Relaxed structures: P63/mmc Zr(0001) on Pnma LaCrO3(110)

6 cells of Zr(0001) on 1 of LaCrO3(110), with [1-100] along [001]; the film is strained by −1.7% and −2.4% in the plane and +1.4% along its normal. The learned potential PET-MAD placed the film on the substrate, for up to three pairs of terminations. DFT then relaxed up to 6 Å on each side of the interface, with the rest of the substrate held and the rest of the film rigid, and the same atoms of each slab alone.

The strained slab of P63/mmc Zr(0001) alone (Zr30), relaxed in r2SCAN+rVV10:
30
Lattice="5.5128 0 0 0 9.4778 0 0 0 24" pbc="T T F"
Zr 0.821 0.494 6.91
Zr 3.575 2.077 6.908
Zr 0.821 3.653 6.915
Zr 3.575 5.237 6.908
Zr 0.819 6.813 6.911
Zr 3.574 8.396 6.912
Zr 4.503 0.498 9.343
Zr 1.747 2.072 9.349
Zr 4.501 3.656 9.344
Zr 1.747 5.234 9.345
Zr 4.502 6.815 9.347
Zr 1.745 8.393 9.347
Zr 0.792 0.494 12.002
Zr 3.548 2.074 12.002
Zr 0.792 3.653 12.002
Zr 3.548 5.233 12.002
Zr 0.792 6.813 12.002
Zr 3.548 8.392 12.002
Zr 4.478 0.491 14.627
Zr 1.721 2.071 14.627
Zr 4.478 3.65 14.627
Zr 1.721 5.23 14.627
Zr 4.478 6.809 14.627
Zr 1.721 8.389 14.627
Zr 0.789 0.491 17.084
Zr 3.545 2.071 17.084
Zr 0.789 3.65 17.084
Zr 3.545 5.23 17.084
Zr 0.789 6.81 17.084
Zr 3.545 8.389 17.084

The interface (Cr18La18O54Zr30), relaxed in r2SCAN+rVV10:
120
Lattice="5.5128 0 0 0 9.4778 0 0 0 46.08" pbc="T T F"
O 5.158 1.884 6.852
O 1.845 8.998 6.934
La 2.89 1.682 6.983
O 1.99 3.786 7.111
Cr 0.339 3.214 7.908
Cr 2.73 7.965 8.107
O 4.008 6.803 8.735
La 0.161 0.02 8.937
O 1.363 2.031 9.009
O 0.274 4.64 9.131
O 3.312 9.474 9.127
O 4.04 2.635 9.205
La 2.768 4.699 9.158
O 1.342 7.364 9.213
Cr 5.486 6.314 10.064
Cr 2.794 1.577 10.252
O 1.355 0.509 11.074
O 4.216 5.302 11.218
La 5.474 3.14 11.312
O 2.365 3.168 11.315
La 2.735 7.897 11.29
O 5.128 7.869 11.275
O 1.461 5.786 11.358
O 4.093 1.014 11.568
Cr 2.756 4.732 12.415
Cr 0 9.471 12.415
O 1.509 8.522 13.258
La 0.026 6.376 13.441
O 0.384 1.598 13.497
O 4.004 3.632 13.473
La 2.783 1.509 13.622
O 1.247 4.254 13.59
O 3.14 6.287 13.567
O 4.266 8.841 13.805
Cr 0 3.153 14.649
Cr 2.756 7.892 14.649
O 1.247 6.944 15.492
O 2.372 0.02 15.73
O 4.266 2.053 15.706
La 2.73 4.798 15.674
O 1.509 2.675 15.824
O 5.129 4.709 15.8
La 5.486 9.408 15.856
O 4.004 7.262 16.039
Cr 2.756 1.575 16.882
Cr 0 6.314 16.882
O 1.509 5.365 17.725
O 4.004 0.475 17.94
La 0.026 3.219 17.908
O 3.14 3.13 18.034
O 0.384 7.919 17.964
O 1.247 1.097 18.057
La 2.783 7.83 18.089
O 4.266 5.684 18.272
Cr 2.756 4.735 19.116
Cr 0 9.474 19.116
O 1.247 3.787 19.959
La 2.73 1.641 20.142
O 2.372 6.34 20.197
O 4.266 8.374 20.174
O 5.129 1.552 20.267
La 5.486 6.252 20.323
O 1.509 8.996 20.291
O 4.004 4.105 20.506
Cr 5.491 3.144 21.328
Cr 2.754 7.895 21.331
O 1.423 2.152 22.277
O 3.987 6.799 22.403
La 0.037 0.03 22.473
O 0.336 4.723 22.459
O 1.25 7.383 22.492
O 3.136 9.436 22.493
O 4.185 2.557 22.648
La 2.76 4.704 22.564
Cr 2.803 1.552 23.543
Cr 5.498 6.323 23.627
La 2.772 7.819 24.533
O 1.482 0.514 24.644
O 2.407 3.19 24.647
La 5.477 3.281 24.61
O 4.201 5.255 24.64
O 5.119 7.96 24.553
O 1.523 5.793 24.674
O 4.245 1.06 24.854
Cr 2.66 4.901 25.998
Cr 0.058 9.228 25.952
La 2.644 1.674 26.457
O 0.497 2.614 27.052
O 5.115 5.68 27.88
O 4.118 1.101 28.184
Zr 0.651 7.323 28.371
Zr 0.618 4.01 28.458
Zr 3.276 5.623 28.786
Zr 0.511 0.941 28.957
Zr 3.336 8.81 28.978
Zr 3.315 2.533 29.489
Zr 2.234 7.141 31.389
Zr 5.088 8.691 31.424
Zr 5.282 2.453 31.535
Zr 4.991 5.591 31.525
Zr 2.348 0.733 31.629
Zr 2.241 4.174 31.561
Zr 0.528 0.886 34.128
Zr 3.284 2.466 34.128
Zr 0.528 4.045 34.128
Zr 3.284 5.625 34.128
Zr 0.528 7.205 34.128
Zr 3.284 8.784 34.128
Zr 2.355 0.883 36.753
Zr 5.111 2.463 36.753
Zr 2.355 4.042 36.753
Zr 5.111 5.622 36.753
Zr 2.355 7.202 36.753
Zr 5.111 8.781 36.753
Zr 0.53 0.883 39.21
Zr 3.287 2.463 39.21
Zr 0.53 4.042 39.21
Zr 3.287 5.622 39.21
Zr 0.53 7.202 39.21
Zr 3.287 8.781 39.21

The interface (Cr18La18O54Zr30), relaxed in r2SCAN+rVV10:
120
Lattice="5.5128 0 0 0 9.4778 0 0 0 46.08" pbc="T T F"
O 2.346 6.499 6.874
O 4.502 4.2 7.003
La 0.073 6.353 6.975
O 4.628 8.427 7.088
Cr 2.999 7.854 7.94
Cr 0 3.235 8.126
O 1.38 2.129 8.562
La 5.483 0.049 9.002
La 2.912 4.649 9.01
O 0.56 4.786 9.076
O 4.021 6.713 9.106
O 1.202 7.484 9.09
O 3.043 9.383 9.115
O 4.233 2.501 9.305
Cr 2.699 1.579 10.068
Cr 0.064 6.324 10.211
O 1.257 0.683 11.038
O 2.37 3.199 11.168
La 2.723 7.976 11.19
O 4.318 5.186 11.251
O 5.147 7.885 11.334
La 5.482 3.071 11.423
O 1.537 5.876 11.39
O 4.008 0.943 11.519
Cr 2.756 4.732 12.401
Cr 0 9.471 12.401
O 1.509 8.522 13.244
La 0.026 6.376 13.427
O 0.384 1.598 13.482
O 4.004 3.632 13.459
La 2.783 1.509 13.608
O 1.247 4.254 13.576
O 3.14 6.287 13.552
O 4.266 8.841 13.791
Cr 0 3.153 14.634
Cr 2.756 7.892 14.634
O 1.247 6.944 15.477
O 2.372 0.02 15.716
O 4.266 2.053 15.692
La 2.73 4.798 15.66
O 1.509 2.675 15.809
O 5.129 4.709 15.786
La 5.486 9.408 15.842
O 4.004 7.262 16.024
Cr 2.756 1.575 16.868
Cr 0 6.314 16.868
O 1.509 5.365 17.711
O 4.004 0.475 17.926
La 0.026 3.219 17.894
O 0.384 7.919 17.949
O 1.247 1.097 18.043
O 3.14 3.13 18.019
La 2.783 7.83 18.075
O 4.266 5.684 18.258
Cr 2.756 4.735 19.101
Cr 0 9.474 19.101
O 1.247 3.787 19.944
La 2.73 1.641 20.127
O 2.372 6.34 20.183
O 4.266 8.374 20.159
O 5.129 1.552 20.253
La 5.486 6.252 20.309
O 1.509 8.996 20.277
O 4.004 4.105 20.491
Cr 5.504 3.153 21.314
Cr 2.755 7.896 21.318
O 1.437 2.182 22.238
La 0.019 0.061 22.414
O 0.383 4.748 22.417
O 4.001 6.808 22.428
O 1.244 7.404 22.472
O 3.115 9.455 22.463
La 2.796 4.681 22.585
O 4.219 2.549 22.658
Cr 0.043 6.309 23.524
Cr 2.772 1.585 23.607
O 1.339 0.608 24.508
La 2.75 8.089 24.532
La 0.035 2.969 24.615
O 2.373 3.22 24.565
O 5.189 7.921 24.636
O 4.368 5.148 24.682
O 4.152 0.954 24.801
O 1.61 5.886 24.753
Cr 5.461 0.124 25.983
Cr 2.865 4.517 25.97
La 5.47 6.405 26.401
O 3.4 7.522 27.017
O 2.507 1.245 27.895
O 1.479 6.095 28.147
Zr 3.509 9.005 28.319
Zr 3.55 2.875 28.465
Zr 0.65 1.172 28.718
Zr 3.388 5.97 28.929
Zr 0.741 4.35 29.029
Zr 0.685 7.579 29.382
Zr 5.195 2.724 31.418
Zr 2.531 4.312 31.441
Zr 2.403 1.199 31.485
Zr 2.675 7.555 31.472
Zr 5.16 9.251 31.485
Zr 5.27 5.838 31.592
Zr 0.691 1.214 34.092
Zr 3.447 2.793 34.092
Zr 0.691 4.373 34.092
Zr 3.447 5.952 34.092
Zr 0.691 7.532 34.092
Zr 3.447 9.112 34.092
Zr 2.518 1.21 36.716
Zr 5.274 2.79 36.716
Zr 2.518 4.37 36.716
Zr 5.274 5.949 36.716
Zr 2.518 7.529 36.716
Zr 5.274 9.108 36.716
Zr 0.694 1.21 39.174
Zr 3.45 2.79 39.174
Zr 0.694 4.37 39.174
Zr 3.45 5.949 39.174
Zr 0.694 7.529 39.174
Zr 3.45 9.109 39.174
